Relaxed surfaces of PdNbTi2 (Fm-3m)

Miller indices refer to the conventional cell with roughly a = 6.4 Å. A slab's termination, or an adsorbate's site, needn't be the most stable one. Unless it was free, the lattice is the bulk crystal's, which may come from another functional.

A (110) slab (5 Nb, 5 Pd and 10 Ti atoms, net moment 1.8 μB), relaxed in r2SCAN:
20
Lattice="4.4892 0 0 0 6.3487 0 0 0 23.7585" pbc="T T F"
Nb 0 3.174 7.333
Pd 0 0 7.481
Ti 2.245 1.594 7.475
Ti 2.245 4.754 7.475
Nb 2.245 0 9.612
Ti 0 1.596 9.635
Pd 2.245 3.174 9.622
Ti 0 4.753 9.635
Pd 0 0 11.879
Ti 2.245 1.577 11.879
Nb 0 3.174 11.879
Ti 2.245 4.771 11.879
Nb 2.245 0 14.146
Ti 0 1.596 14.124
Pd 2.245 3.174 14.136
Ti 0 4.753 14.124
Pd 0 0 16.277
Ti 2.245 1.594 16.284
Ti 2.245 4.754 16.284
Nb 0 3.174 16.425

A (331) slab (16 Nb, 16 Pd and 32 Ti atoms, net moment 3.1 μB), relaxed in r2SCAN:
64
Lattice="8.9785 0 0 2.2446 9.7841 0 0 0 26.432" pbc="T T F"
Pd 2.243 9.759 7.53
Ti 4.385 8.202 7.925
Ti 9.079 8.204 7.932
Nb 2.243 6.687 8.127
Nb 6.734 6.688 8.089
Ti 4.475 5.155 8.596
Ti 8.993 5.153 8.594
Pd 2.244 3.626 8.924
Pd 6.735 3.634 8.926
Ti 4.488 2.047 9.238
Ti 8.979 2.052 9.202
Nb 2.231 0.542 9.499
Nb 6.747 0.551 9.499
Ti 6.733 8.781 9.883
Ti 2.243 8.761 10.02
Pd 4.486 7.223 10.325
Pd 8.981 7.224 10.327
Ti 2.244 5.672 10.694
Ti 6.734 5.687 10.663
Nb 4.491 4.118 10.997
Nb 8.975 4.13 11.002
Ti 2.243 2.558 11.374
Ti 6.735 2.562 11.384
Pd 4.483 1.033 11.71
Pd 8.984 1.045 11.726
Ti 4.504 9.284 12.131
Ti 8.963 9.282 12.133
Nb 2.247 7.732 12.533
Nb 6.731 7.737 12.493
Ti 4.499 6.185 12.89
Ti 8.969 6.175 12.886
Pd 2.248 4.63 13.219
Pd 6.731 4.639 13.213
Ti 4.479 3.084 13.542
Ti 8.988 3.094 13.546
Nb 2.247 1.532 13.939
Nb 6.732 1.537 13.899
Ti 2.26 9.771 14.299
Ti 6.719 9.77 14.301
Pd 4.495 8.236 14.722
Pd 8.973 8.225 14.706
Ti 2.244 6.707 15.048
Ti 6.735 6.711 15.058
Nb 8.982 5.139 15.43
Nb 4.487 5.151 15.435
Ti 6.735 3.597 15.738
Ti 2.244 3.582 15.769
Pd 4.492 2.046 16.107
Pd 8.976 2.045 16.105
Ti 6.735 0.508 16.412
Ti 2.246 0.488 16.549
Nb 2.232 8.718 16.933
Nb 6.748 8.727 16.933
Ti 4.49 7.222 17.194
Ti 8.978 7.217 17.23
Pd 2.244 5.635 17.506
Pd 6.735 5.643 17.508
Ti 4.504 4.114 17.836
Ti 8.964 4.116 17.838
Nb 2.245 2.581 18.343
Nb 6.736 2.583 18.305
Ti 4.594 1.067 18.507
Ti 8.878 1.065 18.5
Pd 8.98 9.294 18.902

A (111) slab (6 Nb, 6 Pd and 12 Ti atoms, net moment 0.8 μB), relaxed in r2SCAN:
24
Lattice="4.4892 0 0 0 7.7756 0 0 0 25.7763" pbc="T T F"
Pd 0 7.749 7.578
Ti 2.245 6.543 8.427
Ti 0 2.555 8.46
Nb 2.245 1.295 9.187
Nb 0 5.198 9.158
Ti 2.245 3.896 10.098
Ti 0 -0.001 10.218
Pd 0 2.598 11.048
Pd 2.245 6.476 11.044
Ti 0 5.167 11.924
Ti 2.245 1.316 11.962
Nb 0 0 12.888
Nb 2.245 3.888 12.888
Ti 2.245 6.459 13.814
Ti 0 2.608 13.852
Pd 2.245 1.299 14.732
Pd 0 5.177 14.728
Ti 0 0.001 15.558
Ti 2.245 3.879 15.679
Nb 0 2.578 16.618
Nb 2.245 6.481 16.589
Ti 2.245 1.233 17.349
Ti 0 5.221 17.316
Pd 0 0.027 18.199

A (210) slab (16 Nb, 16 Pd and 32 Ti atoms, net moment 7 μB), relaxed in r2SCAN:
64
Lattice="6.3487 0 0 0 14.1962 0 0 0 26.137" pbc="T T F"
Ti 1.623 2.022 7.583
Ti 4.726 2.022 7.583
Nb 3.174 14.194 8.065
Pd 0 0.013 8.187
Nb 0 7.327 8.198
Pd 3.174 7.111 8.319
Ti 1.572 12.085 8.835
Ti 4.777 12.085 8.835
Ti 1.563 5.037 8.856
Ti 4.786 5.037 8.856
Nb 3.174 9.892 9.326
Nb 0 2.9 9.418
Pd 3.174 2.877 9.498
Pd 0 9.94 9.516
Ti 1.596 0.711 10.248
Ti 4.752 0.711 10.248
Ti 1.566 7.829 10.338
Ti 4.782 7.829 10.338
Pd 0 5.703 10.921
Nb 0 12.743 10.896
Pd 3.174 12.741 10.872
Nb 3.174 5.66 10.953
Ti 1.601 10.628 11.601
Ti 4.747 10.628 11.601
Ti 1.595 3.562 11.673
Ti 4.754 3.562 11.673
Pd 0 1.423 12.338
Nb 3.174 1.418 12.364
Nb 0 8.516 12.412
Pd 3.174 8.528 12.383
Ti 1.58 13.487 13.037
Ti 4.768 13.487 13.037
Ti 1.594 6.388 13.1
Ti 4.755 6.388 13.1
Nb 3.174 11.358 13.725
Nb 0 4.26 13.773
Pd 3.174 4.256 13.799
Pd 0 11.347 13.754
Ti 1.579 2.117 14.464
Ti 4.77 2.117 14.464
Ti 1.573 9.246 14.536
Ti 4.776 9.246 14.536
Nb 0 0.018 15.184
Nb 3.174 7.132 15.241
Pd 3.174 14.172 15.216
Pd 0 7.133 15.265
Ti 1.608 12.045 15.799
Ti 4.741 12.045 15.799
Ti 1.578 4.968 15.889
Ti 4.771 4.968 15.889
Pd 0 2.801 16.639
Pd 3.174 9.935 16.621
Nb 3.174 2.778 16.719
Nb 0 9.983 16.811
Ti 1.611 0.642 17.281
Ti 4.738 0.642 17.281
Ti 1.602 7.789 17.302
Ti 4.746 7.789 17.302
Pd 0 12.763 17.818
Pd 3.174 5.666 17.95
Nb 3.174 12.547 17.939
Nb 0 5.681 18.072
Ti 1.551 3.656 18.554
Ti 4.798 3.656 18.554
